Relaxed structures from a DFT study of C2H6 adsorbed on Si-terminated TiSi(210) (axes b < c < a)

They can include metastable forms and reference structures, such as a clean host or a free molecule. Learned potentials proposed many of the starting structures, and made any amorphous part.

A slab (C2H6Si32Ti32), relaxed in rev-vdW-DF2 with the first 36 atoms held:
72
Lattice="10.9641 0 0 -4.5495 8.8918 0 0 0 25" pbc="T T F"
Si -0.157 1.901 6
Si 4.657 3.206 6
Si -2.432 6.347 6
Si 2.382 7.652 6
Ti 2.087 3.151 6.142
Ti 6.984 4.295 6.142
Ti -0.188 7.597 6.142
Ti 4.709 8.741 6.142
Ti 1.447 0.019 6.636
Ti 6.344 1.162 6.636
Ti -0.828 4.465 6.636
Ti 4.069 5.608 6.636
Si 3.774 1.107 6.778
Si 8.588 2.413 6.778
Si 1.499 5.553 6.778
Si 6.313 6.859 6.778
Si 8.401 0.67 8.426
Si 2.251 1.975 8.426
Si 6.126 5.116 8.426
Si -0.024 6.421 8.426
Ti -0.319 1.92 8.568
Ti 4.578 3.064 8.568
Ti -2.594 6.366 8.568
Ti 2.303 7.51 8.568
Ti 7.73 3.234 9.062
Ti 1.663 4.377 9.062
Ti 5.455 7.68 9.062
Ti -0.612 8.823 9.062
Si 6.182 1.181 9.204
Si -0.907 4.322 9.204
Si 3.907 5.627 9.204
Si -3.182 8.768 9.204
Si -0.155 0.744 10.852
Si 3.72 3.885 10.852
Si -2.43 5.19 10.852
Si 1.445 8.331 10.852
Ti 8.228 0.7 11.033
Ti 2.173 1.821 11.037
Ti 5.956 5.141 11.045
Ti -0.102 6.268 11.038
Ti 5.322 2 11.507
Ti -0.748 3.14 11.504
Ti 3.042 6.447 11.509
Ti -3.026 7.587 11.51
Si 1.52 4.346 11.623
Si 5.345 7.585 11.626
Si -0.756 8.79 11.623
Si 7.624 3.131 11.656
Ti -0.212 0.634 13.349
Ti 1.307 8.362 13.348
Ti 3.589 3.924 13.352
Ti -2.491 5.084 13.353
Si 1.312 2.729 13.521
Si 6.174 3.921 13.53
Si -0.97 7.171 13.529
Si 3.897 8.371 13.491
Ti 2.931 0.824 13.762
Ti 0.667 5.278 13.764
Ti 5.59 6.355 13.77
Ti 7.866 1.908 13.87
Si 5.209 1.84 14.166
Si -0.921 3.204 14.162
Si 2.962 6.293 14.188
Si -3.214 7.632 14.191
H 7.91 0.844 15.887
H 7.777 2.662 16.119
C 7.859 1.676 16.627
H 10.005 1.792 16.968
H 6.912 1.528 17.165
C 9.079 1.638 17.54
H 9.154 0.667 18.051
H 9.02 2.422 18.309

A slab (C2H6Si32Ti32), relaxed in rev-vdW-DF2 with the first 36 atoms held:
72
Lattice="10.9641 0 0 -4.5495 8.8918 0 0 0 25" pbc="T T F"
Si -0.157 1.901 6
Si 4.657 3.206 6
Si -2.432 6.347 6
Si 2.382 7.652 6
Ti 2.087 3.151 6.142
Ti 6.984 4.295 6.142
Ti -0.188 7.597 6.142
Ti 4.709 8.741 6.142
Ti 1.447 0.019 6.636
Ti 6.344 1.162 6.636
Ti -0.828 4.465 6.636
Ti 4.069 5.608 6.636
Si 3.774 1.107 6.778
Si 8.588 2.413 6.778
Si 1.499 5.553 6.778
Si 6.313 6.859 6.778
Si 8.401 0.67 8.426
Si 2.251 1.975 8.426
Si 6.126 5.116 8.426
Si -0.024 6.421 8.426
Ti -0.319 1.92 8.568
Ti 4.578 3.064 8.568
Ti -2.594 6.366 8.568
Ti 2.303 7.51 8.568
Ti 7.73 3.234 9.062
Ti 1.663 4.377 9.062
Ti 5.455 7.68 9.062
Ti -0.612 8.823 9.062
Si 6.182 1.181 9.204
Si -0.907 4.322 9.204
Si 3.907 5.627 9.204
Si -3.182 8.768 9.204
Si -0.155 0.744 10.852
Si 3.72 3.885 10.852
Si -2.43 5.19 10.852
Si 1.445 8.331 10.852
Ti 8.228 0.7 11.034
Ti 2.173 1.821 11.037
Ti 5.956 5.141 11.045
Ti -0.101 6.268 11.038
Ti 5.322 1.999 11.505
Ti -0.748 3.141 11.506
Ti 3.042 6.447 11.51
Ti -3.026 7.587 11.51
Si 1.52 4.346 11.623
Si 5.345 7.585 11.626
Si -0.756 8.789 11.623
Si 7.625 3.131 11.656
Ti -0.211 0.634 13.348
Ti 1.307 8.361 13.349
Ti 3.588 3.923 13.352
Ti -2.491 5.083 13.354
Si 1.31 2.729 13.522
Si 6.174 3.921 13.527
Si -0.97 7.171 13.529
Si 3.895 8.37 13.492
Ti 2.929 0.824 13.761
Ti 0.667 5.277 13.764
Ti 5.59 6.354 13.769
Ti 7.869 1.909 13.868
Si 5.208 1.838 14.158
Si -0.922 3.204 14.169
Si 2.962 6.292 14.19
Si -3.214 7.631 14.191
H 8.29 0.938 15.895
H 7.452 2.55 16.158
C 7.891 1.656 16.65
H 6.001 0.618 16.944
H 8.77 2.01 17.207
C 6.863 0.96 17.534
H 7.304 0.083 18.029
H 6.491 1.639 18.314

A slab (C2H6Si32Ti32), relaxed in rev-vdW-DF2 with the first 36 atoms held:
72
Lattice="10.9641 0 0 -4.5495 8.8918 0 0 0 25" pbc="T T F"
Si -0.157 1.901 6
Si 4.657 3.206 6
Si -2.432 6.347 6
Si 2.382 7.652 6
Ti 2.087 3.151 6.142
Ti 6.984 4.295 6.142
Ti -0.188 7.597 6.142
Ti 4.709 8.741 6.142
Ti 1.447 0.019 6.636
Ti 6.344 1.162 6.636
Ti -0.828 4.465 6.636
Ti 4.069 5.608 6.636
Si 3.774 1.107 6.778
Si 8.588 2.413 6.778
Si 1.499 5.553 6.778
Si 6.313 6.859 6.778
Si 8.401 0.67 8.426
Si 2.251 1.975 8.426
Si 6.126 5.116 8.426
Si -0.024 6.421 8.426
Ti -0.319 1.92 8.568
Ti 4.578 3.064 8.568
Ti -2.594 6.366 8.568
Ti 2.303 7.51 8.568
Ti 7.73 3.234 9.062
Ti 1.663 4.377 9.062
Ti 5.455 7.68 9.062
Ti -0.612 8.823 9.062
Si 6.182 1.181 9.204
Si -0.907 4.322 9.204
Si 3.907 5.627 9.204
Si -3.182 8.768 9.204
Si -0.155 0.744 10.852
Si 3.72 3.885 10.852
Si -2.43 5.19 10.852
Si 1.445 8.331 10.852
Ti 8.231 0.696 11.037
Ti 2.175 1.817 11.035
Ti 5.955 5.141 11.036
Ti -0.102 6.268 11.046
Ti 5.319 2 11.507
Ti -0.748 3.139 11.509
Ti 3.042 6.442 11.511
Ti -3.02 7.59 11.503
Si 7.622 3.137 11.624
Si 1.521 4.342 11.624
Si 5.344 7.582 11.624
Si -0.757 8.798 11.654
Ti -0.215 0.62 13.348
Ti 3.596 3.91 13.348
Ti -2.48 5.065 13.352
Ti 1.321 8.35 13.355
Si 1.311 2.71 13.494
Si 6.185 3.913 13.52
Si -0.965 7.162 13.528
Si 3.904 8.357 13.528
Ti 7.876 1.901 13.764
Ti 0.667 5.264 13.769
Ti 5.586 6.34 13.761
Ti 2.945 0.82 13.87
Si 5.264 1.829 14.171
Si -0.924 3.172 14.189
Si 2.964 6.272 14.192
Si -3.223 7.599 14.157
H 2.407 1.728 15.888
H 3.219 0.105 16.161
C 2.753 0.987 16.647
H 0.803 0.066 16.941
H 3.553 1.494 17.204
C 1.583 0.569 17.53
H 1.128 1.444 18.016
H -2.637 8.768 18.318

A slab (C2H6Si32Ti32), relaxed in rev-vdW-DF2 with the first 36 atoms held:
72
Lattice="10.9641 0 0 -4.5495 8.8918 0 0 0 25" pbc="T T F"
Si -0.157 1.901 6
Si 4.657 3.206 6
Si -2.432 6.347 6
Si 2.382 7.652 6
Ti 2.087 3.151 6.142
Ti 6.984 4.295 6.142
Ti -0.188 7.597 6.142
Ti 4.709 8.741 6.142
Ti 1.447 0.019 6.636
Ti 6.344 1.162 6.636
Ti -0.828 4.465 6.636
Ti 4.069 5.608 6.636
Si 3.774 1.107 6.778
Si 8.588 2.413 6.778
Si 1.499 5.553 6.778
Si 6.313 6.859 6.778
Si 8.401 0.67 8.426
Si 2.251 1.975 8.426
Si 6.126 5.116 8.426
Si -0.024 6.421 8.426
Ti -0.319 1.92 8.568
Ti 4.578 3.064 8.568
Ti -2.594 6.366 8.568
Ti 2.303 7.51 8.568
Ti 7.73 3.234 9.062
Ti 1.663 4.377 9.062
Ti 5.455 7.68 9.062
Ti -0.612 8.823 9.062
Si 6.182 1.181 9.204
Si -0.907 4.322 9.204
Si 3.907 5.627 9.204
Si -3.182 8.768 9.204
Si -0.155 0.744 10.852
Si 3.72 3.885 10.852
Si -2.43 5.19 10.852
Si 1.445 8.331 10.852
Ti 8.229 0.697 11.037
Ti 2.175 1.818 11.039
Ti 5.954 5.142 11.036
Ti -0.101 6.266 11.044
Ti 5.319 1.999 11.506
Ti -0.749 3.139 11.509
Ti 3.042 6.442 11.511
Ti -3.023 7.588 11.504
Si 7.621 3.138 11.625
Si 1.521 4.34 11.628
Si 5.343 7.583 11.626
Si -0.756 8.791 11.643
Ti -0.216 0.623 13.349
Ti 3.592 3.91 13.351
Ti -2.483 5.068 13.352
Ti 1.317 8.352 13.354
Si 1.31 2.714 13.52
Si 6.182 3.914 13.521
Si -0.967 7.165 13.533
Si 3.902 8.358 13.527
Ti 2.941 0.823 13.823
Ti 7.872 1.901 13.765
Ti 0.665 5.265 13.771
Ti 5.586 6.343 13.764
Si 5.254 1.83 14.169
Si -0.931 3.175 14.188
Si 2.961 6.274 14.191
Si -3.221 7.605 14.162
H 2.296 0.689 15.972
H 3.413 1.905 16.72
H -0.039 8.518 16.796
C 2.822 1 16.909
C -0.887 8.746 17.459
H 1.991 1.27 17.578
H -1.484 7.828 17.564
H 4.069 0.11 18.448

A slab (C2H6Si32Ti32), relaxed in rev-vdW-DF2 with the first 36 atoms held:
72
Lattice="10.9641 0 0 -4.5495 8.8918 0 0 0 25" pbc="T T F"
Si -0.157 1.901 6
Si 4.657 3.206 6
Si -2.432 6.347 6
Si 2.382 7.652 6
Ti 2.087 3.151 6.142
Ti 6.984 4.295 6.142
Ti -0.188 7.597 6.142
Ti 4.709 8.741 6.142
Ti 1.447 0.019 6.636
Ti 6.344 1.162 6.636
Ti -0.828 4.465 6.636
Ti 4.069 5.608 6.636
Si 3.774 1.107 6.778
Si 8.588 2.413 6.778
Si 1.499 5.553 6.778
Si 6.313 6.859 6.778
Si 8.401 0.67 8.426
Si 2.251 1.975 8.426
Si 6.126 5.116 8.426
Si -0.024 6.421 8.426
Ti -0.319 1.92 8.568
Ti 4.578 3.064 8.568
Ti -2.594 6.366 8.568
Ti 2.303 7.51 8.568
Ti 7.73 3.234 9.062
Ti 1.663 4.377 9.062
Ti 5.455 7.68 9.062
Ti -0.612 8.823 9.062
Si 6.182 1.181 9.204
Si -0.907 4.322 9.204
Si 3.907 5.627 9.204
Si -3.182 8.768 9.204
Si -0.155 0.744 10.852
Si 3.72 3.885 10.852
Si -2.43 5.19 10.852
Si 1.445 8.331 10.852
Ti 8.229 0.697 11.037
Ti 2.175 1.818 11.04
Ti 5.954 5.142 11.036
Ti -0.101 6.266 11.043
Ti 5.319 1.999 11.506
Ti -0.748 3.14 11.509
Ti 3.042 6.442 11.511
Ti -3.023 7.588 11.504
Si 7.621 3.138 11.625
Si 1.521 4.34 11.628
Si 5.343 7.583 11.626
Si -0.756 8.791 11.642
Ti -0.215 0.624 13.35
Ti 3.593 3.91 13.351
Ti -2.483 5.069 13.352
Ti 1.318 8.353 13.354
Si 1.31 2.715 13.52
Si 6.182 3.914 13.521
Si -0.967 7.165 13.531
Si 3.902 8.359 13.527
Ti 2.942 0.823 13.82
Ti 7.872 1.901 13.766
Ti 0.665 5.266 13.771
Ti 5.587 6.343 13.764
Si 5.254 1.83 14.17
Si -0.931 3.176 14.188
Si 2.962 6.274 14.19
Si -3.22 7.607 14.164
H 2.297 0.773 15.982
H 3.509 1.837 16.801
H -0.139 8.366 16.753
C 2.841 0.977 16.937
C -0.974 8.624 17.421
H -1.646 7.755 17.463
H 2.032 1.277 17.621
H -0.561 8.783 18.428
